Relaxed crystal structures

Ti3SiO6 (P4/nmm), relaxed in r2SCAN+U:
{"group": "P4/nmm", "origin": 2, "cell": {"a": 5.219, "c": 10.491}, "sites": [["Ti", "2c", 0.25, 0.25, 0.3525], ["Ti", "4f", 0.75, 0.25, 0.1741], ["Si", "2c", 0.25, 0.25, 0.6904], ["O", "2a", 0.75, 0.25, 0], ["O", "2c", 0.25, 0.25, 0.5387], ["O", "8j", 0.0222, 0.0222, 0.7438]]}

Ti3SiO6 (P212121), relaxed in r2SCAN+U:
{"group": "P2_12_12_1", "cell": {"a": 4.779, "b": 9.053, "c": 10.438}, "sites": [["Ti", "4a", 0.0105, 0.1864, 0.3661], ["Ti", "4a", 0.0147, 0.8145, 0.3692], ["Ti", "4a", 0.0354, 0.9979, 0.6561], ["Si", "4a", 0.0845, 0.4975, 0.5321], ["O", "4a", 0.2246, 0.4989, 0.6765], ["O", "4a", 0.2294, 0.643, 0.4656], ["O", "4a", 0.2362, 0.8326, 0.2147], ["O", "4a", 0.2416, 0.3599, 0.4583], ["O", "4a", 0.246, 0.1586, 0.2027], ["O", "4a", 0.2467, 0.0085, 0.4662]]}

Ti3SiO6 (P-1), relaxed in r2SCAN+U:
{"group": "P-1", "cell": {"a": 5.103, "b": 5.818, "c": 8.397, "alpha": 88.69, "beta": 66.21, "gamma": 73.67}, "sites": [["Ti", "2i", 0.3603, 0.6691, 0.1434], ["Ti", "2i", 0.6455, 0.8454, 0.3111], ["Ti", "1b", 0, 0, 0.5], ["Ti", "1g", 0, 0.5, 0.5], ["Si", "2i", -0.0104, 0.2621, 0.1329], ["O", "2i", 0.0021, 0.0227, 0.243], ["O", "2i", -0.0007, 0.4903, 0.2441], ["O", "2i", 0.2894, 0.1896, 0.9474], ["O", "2i", 0.6935, 0.3384, 0.0919], ["O", "2i", 0.3115, 0.1617, 0.4528], ["O", "2i", 0.3064, 0.6721, 0.398]]}

Ti3SiO6 (P-1), relaxed in r2SCAN+U:
{"group": "P-1", "cell": {"a": 5.046, "b": 5.087, "c": 10.787, "alpha": 90.13, "beta": 103.33, "gamma": 119.58}, "sites": [["Ti", "2i", 0.0138, 0.243, 0.2556], ["Ti", "2i", 0.1809, 0.3517, 0.5269], ["Ti", "2i", 0.366, 0.9335, 0.283], ["Si", "2i", 0.4183, 0.4672, 0.888], ["O", "2i", 0.0711, 0.1537, 0.8346], ["O", "2i", 0.1026, 0.6021, 0.3819], ["O", "2i", 0.1939, 0.9946, 0.6113], ["O", "2i", 0.3211, 0.5628, 0.1722], ["O", "2i", 0.3918, 0.7607, 0.8373], ["O", "2i", 0.4145, 0.2834, 0.39]]}

Ti3SiO6 (P-1), relaxed in r2SCAN+U:
{"group": "P-1", "cell": {"a": 5.949, "b": 5.987, "c": 7.561, "alpha": 101.57, "beta": 101.55, "gamma": 119.25}, "sites": [["Ti", "2i", 0.0025, 0.3268, 0.3226], ["Ti", "2i", 0.0249, 0.1878, 0.6956], ["Ti", "2i", 0.4897, 0.1755, 0.6724], ["Si", "2i", 0.3848, 0.2061, 0.107], ["O", "2i", 0.2099, 0.2193, 0.4951], ["O", "2i", 0.2296, 0.7445, 0.4896], ["O", "2i", 0.2618, 0.0872, 0.868], ["O", "2i", 0.2713, 0.9458, 0.1799], ["O", "2i", 0.2765, 0.3987, 0.1808], ["O", "2i", 0.2799, 0.6118, 0.8236]]}

Ti3SiO6 (C2), relaxed in r2SCAN+U:
{"group": "C2", "cell": {"a": 10.162, "b": 5.857, "c": 7.045, "beta": 90.22}, "sites": [["Ti", "4c", 0.087, 0, 0.8191], ["Ti", "4c", 0.0904, 0.4742, 0.8287], ["Ti", "4c", 0.1767, 0.7402, 0.1752], ["Si", "4c", 0.1651, 0.2415, 0.3917], ["O", "2a", 0, 0.2278, 0], ["O", "2a", 0, 0.7426, 0], ["O", "4c", 0.0883, 0.4714, 0.3197], ["O", "4c", 0.0888, 0.0106, 0.3223], ["O", "4c", 0.1646, 0.2365, 0.628], ["O", "4c", 0.1821, 0.7406, 0.6776], ["O", "4c", 0.2479, 0.9806, 0.9974]]}

Ti3SiO6 (P21/m), relaxed in r2SCAN+U:
{"group": "P2_1/m", "cell": {"a": 5.122, "b": 5.88, "c": 6.999, "beta": 89.94}, "sites": [["Ti", "4f", 0.1834, 0.9913, 0.1738], ["Ti", "2e", 0.6476, 0.25, 0.1801], ["Si", "2e", 0.6861, 0.75, 0.3985], ["O", "2e", 0.3125, 0.25, 0.3646], ["O", "2e", 0.3808, 0.75, 0.331], ["O", "4f", 0.8329, 0.978, 0.321], ["O", "2e", -0.0138, 0.25, 0.0186], ["O", "2b", 0.5, 0, 0]]}

Ti3SiO6 (Pca21), relaxed in r2SCAN+U:
{"group": "Pca2_1", "cell": {"a": 8.309, "b": 8.697, "c": 5.869}, "sites": [["Ti", "4a", 0.0166, 0.164, 0], ["Ti", "4a", 0.2434, 0.9976, 0.2395], ["Ti", "4a", 0.2498, 0.6439, 0.746], ["Si", "4a", 0.1046, 0.3281, 0.4967], ["O", "4a", 0.0055, 0.6779, 0.2269], ["O", "4a", 0.0058, 0.999, 0.7422], ["O", "4a", 0.0071, 0.6739, 0.7689], ["O", "4a", 0.2127, 0.4857, 0.4968], ["O", "4a", 0.2295, 0.1805, 0.4893], ["O", "4a", 0.2317, 0.8171, 0.4956]]}

Ti3SiO6 (P1), relaxed in r2SCAN+U:
{"group": "P1", "cell": {"a": 5.93, "b": 8.399, "c": 17.359, "alpha": 90, "beta": 90.05, "gamma": 90.33}, "sites": [["Ti", "1a", 0, 0, 0], ["Ti", "1a", 0, 0.0065, 0.1756], ["Ti", "1a", 0.0006, 0.5024, 0.9927], ["Ti", "1a", 0.0057, 0.505, 0.3141], ["Ti", "1a", 0.0161, 0.0211, 0.8143], ["Ti", "1a", 0.0268, 0.5285, 0.4883], ["Ti", "1a", 0.2367, 0.2332, 0.4085], ["Ti", "1a", 0.2451, 0.2543, 0.901], ["Ti", "1a", 0.2507, 0.7538, 0.7263], ["Ti", "1a", 0.2537, 0.7416, 0.0816], ["Ti", "1a", 0.2559, 0.7503, 0.8926], ["Ti", "1a", 0.2594, 0.2562, 0.5821], ["Ti", "1a", 0.4995, 0.0084, 0.1684], ["Ti", "1a", 0.5006, 0.9986, 0.9969], ["Ti", "1a", 0.5043, 0.5018, 1], ["Ti", "1a", 0.5035, 0.9824, 0.4931], ["Ti", "1a", 0.5085, 0.5043, 0.3227], ["Ti", "1a", 0.5101, 0.4849, 0.8134], ["Ti", "1a", 0.7491, 0.2527, 0.8961], ["Ti", "1a", 0.751, 0.754, 0.7256], ["Ti", "1a", 0.7533, 0.7533, 0.9003], ["Ti", "1a", 0.7555, 0.2567, 0.5731], ["Ti", "1a", 0.7554, 0.2746, 0.0805], ["Ti", "1a", 0.7611, 0.7783, 0.4037], ["Si", "1a", 0.0015, 0.8955, 0.5668], ["Si", "1a", 0.0055, 0.3983, 0.7356], ["Si", "1a", 0.2534, 0.3614, 0.1594], ["Si", "1a", 0.2637, 0.8651, 0.3302], ["Si", "1a", 0.5123, 0.1095, 0.7362], ["Si", "1a", 0.5218, 0.6132, 0.5652], ["Si", "1a", 0.7417, 0.149, 0.3315], ["Si", "1a", 0.7509, 0.6528, 0.1603], ["O", "1a", 0.0028, 0.2915, 0.6569], ["O", "1a", 0.0057, 0.789, 0.6455], ["O", "1a", 0.0228, 0.2822, 0.4963], ["O", "1a", 0.0238, 0.7585, 0.9866], ["O", "1a", 0.0259, 0.2504, 0.1574], ["O", "1a", 0.0371, 0.7549, 0.3322], ["O", "1a", 0.2271, 0.0071, 0.5638], ["O", "1a", 0.2355, 0.5034, 0.7402], ["O", "1a", 0.2409, 0.0052, 0.9089], ["O", "1a", 0.2405, 0.9914, 0.0876], ["O", "1a", 0.2417, 0.4793, 0.3998], ["O", "1a", 0.2469, 0.4835, 0.0847], ["O", "1a", 0.2594, 0.4683, 0.2382], ["O", "1a", 0.26, 0.9712, 0.2508], ["O", "1a", 0.2709, 0.497, 0.9059], ["O", "1a", 0.2758, 0.9913, 0.4021], ["O", "1a", 0.2857, 0.0013, 0.7396], ["O", "1a", 0.294, 0.502, 0.5627], ["O", "1a", 0.4792, 0.2541, 0.154], ["O", "1a", 0.4855, 0.2228, 0.4983], ["O", "1a", 0.4875, 0.7518, 0.3338], ["O", "1a", 0.4946, 0.7453, 0.9876], ["O", "1a", 0.4994, 0.2316, 0.811], ["O", "1a", 0.4994, 0.7357, 0.8098], ["O", "1a", 0.5165, 0.2552, 0.9879], ["O", "1a", 0.5175, 0.2623, 0.3363], ["O", "1a", 0.5184, 0.716, 0.6454], ["O", "1a", 0.5186, 0.2178, 0.6579], ["O", "1a", 0.5262, 0.7615, 0.1555], ["O", "1a", 0.5289, 0.7424, 0.4951], ["O", "1a", 0.7344, 0.0186, 0.4008], ["O", "1a", 0.7393, 0.0025, 0.7422], ["O", "1a", 0.7397, 0.499, 0.906], ["O", "1a", 0.7454, 0.0477, 0.2503], ["O", "1a", 0.7459, 0.4993, 0.5596], ["O", "1a", 0.7473, 0.5455, 0.2391], ["O", "1a", 0.7517, 0.0223, 0.0853], ["O", "1a", 0.7552, 0.5295, 0.0868], ["O", "1a", 0.7688, 0.0078, 0.9076], ["O", "1a", 0.7771, 0.0093, 0.5626], ["O", "1a", 0.7794, 0.5382, 0.3979], ["O", "1a", 0.782, 0.508, 0.74], ["O", "1a", 0.9703, 0.2589, 0.3335], ["O", "1a", 0.9773, 0.7646, 0.1574], ["O", "1a", 0.9886, 0.7706, 0.4941], ["O", "1a", 0.9903, 0.7726, 0.8107], ["O", "1a", 0.9911, 0.2469, 0.988], ["O", "1a", 1, 0.2742, 0.8097]]}

Ti3SiO6 (Pbcm), relaxed in r2SCAN+U:
{"group": "Pbcm", "cell": {"a": 5.181, "b": 14.062, "c": 5.915}, "sites": [["Ti", "8e", 0.1625, 0.1539, 0.9891], ["Ti", "4d", 0.6418, 0.1695, 0.25], ["Si", "4d", 0.6708, 0.0502, 0.75], ["O", "4d", 0.3112, 0.0673, 0.25], ["O", "4d", 0.3681, 0.0806, 0.75], ["O", "8e", 0.8139, 0.0908, 0.9761], ["O", "4d", 1.0165, 0.2421, 0.25], ["O", "4c", 0.4521, 0.25, 0]]}

Ti3SiO6 (P-1), relaxed in r2SCAN+U:
{"group": "P-1", "cell": {"a": 5.204, "b": 6.015, "c": 7.574, "alpha": 79.06, "beta": 69.66, "gamma": 89.91}, "sites": [["Ti", "2i", 0.8218, 0.0652, 0.1834], ["Ti", "2i", 0.8367, 0.5855, 0.1888], ["Ti", "2i", 0.3225, 0.3335, 0.1772], ["Si", "2i", 0.2308, 0.7788, 0.3982], ["O", "2i", 0.8806, 0.2783, 0.364], ["O", "2i", 0.9648, 0.795, 0.331], ["O", "2i", 0.4126, 0.0214, 0.3209], ["O", "2i", 0.4197, 0.5755, 0.3218], ["O", "2i", 0.8008, 0.8598, 0.9941], ["O", "2i", 0.7647, 0.3861, 0.0083]]}

MgSc2SiO6 (P-1), no spin, relaxed in r2SCAN+U:
{"group": "P-1", "cell": {"a": 5.174, "b": 5.918, "c": 8.456, "alpha": 86.99, "beta": 66.07, "gamma": 72.77}, "sites": [["Sc", "2i", 0.3534, 0.6955, 0.138], ["Mg", "2i", 0.6478, 0.8697, 0.3186], ["Sc", "1b", 0, 0, 0.5], ["Sc", "1g", 0, 0.5, 0.5], ["Si", "2i", -0.0072, 0.271, 0.1286], ["O", "2i", -0.0062, 0.0293, 0.2383], ["O", "2i", 0.0104, 0.4845, 0.2402], ["O", "2i", 0.2862, 0.1847, 0.9437], ["O", "2i", 0.6962, 0.3552, 0.0867], ["O", "2i", 0.3045, 0.17, 0.4525], ["O", "2i", 0.3153, 0.6926, 0.3818]]}

MgSc2SiO6 (Pbcm), no spin, relaxed in r2SCAN+U:
{"group": "Pbcm", "cell": {"a": 8.615, "b": 8.16, "c": 6.203}, "sites": [["Mg", "4d", 0.1858, 0.0171, 0.25], ["Sc", "4c", 0.6265, 0.25, 0], ["Sc", "4c", 0.9861, 0.25, 0], ["Si", "4d", 0.3158, 0.3931, 0.25], ["O", "4a", 0, 0, 0], ["O", "4d", 0.1665, 0.2612, 0.25], ["O", "4d", 0.1878, 0.7722, 0.25], ["O", "4d", 0.474, 0.2765, 0.25], ["O", "8e", 0.3232, 0.5007, 0.0305]]}

MgSc2SiO6 (Pbcm), no spin, relaxed in r2SCAN+U:
{"group": "Pbcm", "cell": {"a": 8.544, "b": 8.385, "c": 6.099}, "sites": [["Mg", "4c", 0.0109, 0.25, 0], ["Sc", "4c", 0.3669, 0.25, 0], ["Sc", "4d", 0.1654, 0.515, 0.25], ["Si", "4d", 0.3152, 0.8927, 0.25], ["O", "4a", 0, 0, 0], ["O", "4d", 0.1652, 0.7651, 0.25], ["O", "4d", 0.1886, 0.2721, 0.25], ["O", "4d", 0.4744, 0.7799, 0.25], ["O", "8e", 0.3231, 0.0019, 0.0294]]}
